Relaxed structures from a DFT study of the etch step *Mo + *OH + HCl(g) → *Mo-Cl + H2O(g) (HCl turning OH into H2O; once the site has reacted with 1 HCl) on Mo(110), with half a layer of O in threefold hollows (2×1)

They can include metastable forms and reference structures, such as a clean host or a free molecule. Learned potentials proposed many of the starting structures, and made any amorphous part.

A slab (Cl2Mo64O7), relaxed in r2SCAN+rVV10 with the first 32 atoms held:
73
Lattice="10.8912 0 0 -3.6304 10.2683 0 0 0 25" pbc="T T F"
Mo 0.908 1.284 6
Mo 3.63 1.284 6
Mo 6.353 1.284 6
Mo 9.076 1.284 6
Mo 0 3.851 6
Mo 2.723 3.851 6
Mo 5.446 3.851 6
Mo 8.168 3.851 6
Mo -0.908 6.418 6
Mo 1.815 6.418 6
Mo 4.538 6.418 6
Mo 7.261 6.418 6
Mo -1.815 8.985 6
Mo 0.908 8.985 6
Mo 3.63 8.985 6
Mo 6.353 8.985 6
Mo 0 0 8.223
Mo 2.723 0 8.223
Mo 5.446 0 8.223
Mo 8.168 0 8.223
Mo -0.908 2.567 8.223
Mo 1.815 2.567 8.223
Mo 4.538 2.567 8.223
Mo 7.261 2.567 8.223
Mo -1.815 5.134 8.223
Mo 0.908 5.134 8.223
Mo 3.63 5.134 8.223
Mo 6.353 5.134 8.223
Mo -2.723 7.701 8.223
Mo 0 7.701 8.223
Mo 2.723 7.701 8.223
Mo 5.446 7.701 8.223
Mo 3.61 1.29 10.415
Mo 9.045 1.309 10.43
Mo 2.714 3.861 10.44
Mo 8.148 3.878 10.436
Mo 1.816 6.417 10.424
Mo 7.249 6.443 10.417
Mo 0.908 8.985 10.428
Mo 0.901 1.296 10.481
Mo 6.346 1.299 10.479
Mo -0.008 3.848 10.47
Mo 5.439 3.863 10.464
Mo -0.905 6.427 10.475
Mo 4.516 6.424 10.469
Mo -1.828 9 10.504
Mo 3.623 9.006 10.463
Mo 6.342 8.997 10.481
Mo 5.316 0.06 12.613
Mo 4.422 2.586 12.627
Mo 9.874 2.627 12.63
Mo 3.589 5.126 12.594
Mo 8.941 5.264 12.617
Mo 5.46 7.726 12.623
Mo 8.126 0.051 12.667
Mo 10.748 0.146 12.689
Mo 1.821 2.497 12.678
Mo 7.255 2.592 12.706
Mo 0.936 5.089 12.699
Mo 6.345 5.178 12.651
Mo 0.032 7.666 12.654
Mo 2.668 7.69 12.665
Mo 8.116 7.713 12.697
Mo -0.886 10.219 12.687
O 1.38 0.916 13.848
O 6.699 0.973 13.803
O 0.378 3.423 13.805
O 5.676 3.665 13.782
O -0.5 6.021 13.781
O -1.293 8.599 13.821
O 4.054 8.679 13.761
Cl 6.845 8.593 14.606
Cl 2.533 5.978 14.656
